Relaxed point defects in SnTi2O6 (P42/mnm)

Each is one defect in a periodic cell, named by the atoms that it adds and removes. Nearby atoms may have rearranged, and its site needn't be the most stable one. Unless it was free, the lattice is the bulk crystal's, which may come from another functional.

One O vacancy (O59Sn10Ti20), relaxed in r2SCAN:
89
Lattice="4.6534 0 9.1142 -9.3067 -4.6534 0 23.2668 0 0" pbc="T T T"
Sn -0.008 -4.649 0.002
Sn 13.989 -4.628 0.037
O 1.436 -3.188 0.022
O 6.109 -3.211 0.001
O 10.816 -3.18 0.004
O 15.446 -3.169 0.004
O 3.194 -1.462 0.006
O -1.445 -1.446 0.014
O 12.534 -1.441 0.01
Sn 4.609 -0.002 0.019
Sn 13.982 -0.015 0.011
Ti -2.412 -2.391 1.463
Ti 2.343 -2.347 1.491
Ti 7.068 -2.314 1.482
Ti 11.68 -2.229 1.489
Ti 16.498 -2.128 1.469
O -5.625 -3.702 1.615
O -0.945 -3.72 1.584
O 3.727 -3.71 1.573
O 8.412 -3.678 1.56
O 13.114 -3.681 1.643
O 14.915 -0.958 1.617
O 0.973 -0.863 1.643
O 5.581 -0.919 1.574
O 10.244 -0.919 1.581
O 19.586 -0.918 1.567
O 17.291 -1.321 2.893
O -3.26 -3.26 2.97
O 10.731 -3.256 2.973
O 1.378 -3.247 2.971
O 6.059 -3.248 2.975
O 3.27 -1.404 2.994
O 7.915 -1.391 2.978
O 12.566 -1.366 2.985
O 21.846 -1.427 3.004
Ti -0.011 -4.629 3.06
Ti 4.686 -4.592 3.073
Ti 9.385 -4.625 3.086
Ti 4.682 -0.09 3.065
Ti 23.106 -0.144 3.062
Sn 16.042 -2.582 4.366
O 13.119 -3.758 4.55
O -0.885 -3.781 4.56
O 8.449 -3.77 4.56
O 17.798 -3.805 4.575
O 3.766 -3.746 4.563
Sn -2.371 -2.372 4.573
Sn 2.3 -2.33 4.554
Sn 6.994 -2.333 4.56
Sn 11.641 -2.32 4.552
O 5.555 -0.888 4.565
O 10.18 -0.866 4.561
O 19.501 -0.879 4.561
O 0.893 -0.843 4.55
O 14.815 -0.815 4.568
O 17.163 -1.456 6.019
Ti 13.953 -0.039 6.049
Ti -4.724 -4.624 6.066
O 1.389 -3.252 6.141
O 6.048 -3.248 6.145
O 10.708 -3.249 6.137
O 3.248 -1.389 6.137
O 7.915 -1.398 6.149
O 12.567 -1.384 6.138
O 21.863 -1.41 6.108
Ti 18.466 -0.097 6.084
Ti 23.206 -0.072 6.111
Ti 9.336 -0.005 6.091
O -3.258 -3.28 6.157
O 15.326 -3.297 6.235
O 8.363 -3.768 7.53
O -0.937 -3.717 7.543
O 13.016 -3.73 7.541
Ti 16.258 -2.329 7.511
O 19.528 -0.955 7.52
O 14.902 -0.908 7.542
O 24.194 -0.947 7.539
O 3.712 -3.701 7.551
O 17.715 -3.717 7.554
Ti 11.566 -2.392 7.564
Ti 20.872 -2.393 7.612
Ti 2.386 -2.313 7.601
Ti 6.928 -2.3 7.576
O 5.589 -0.935 7.574
O 10.223 -0.923 7.551
Sn 14.034 -4.59 9.113
O 1.426 -3.206 9.111
O 12.505 -1.443 9.11
O 21.864 -1.394 9.069
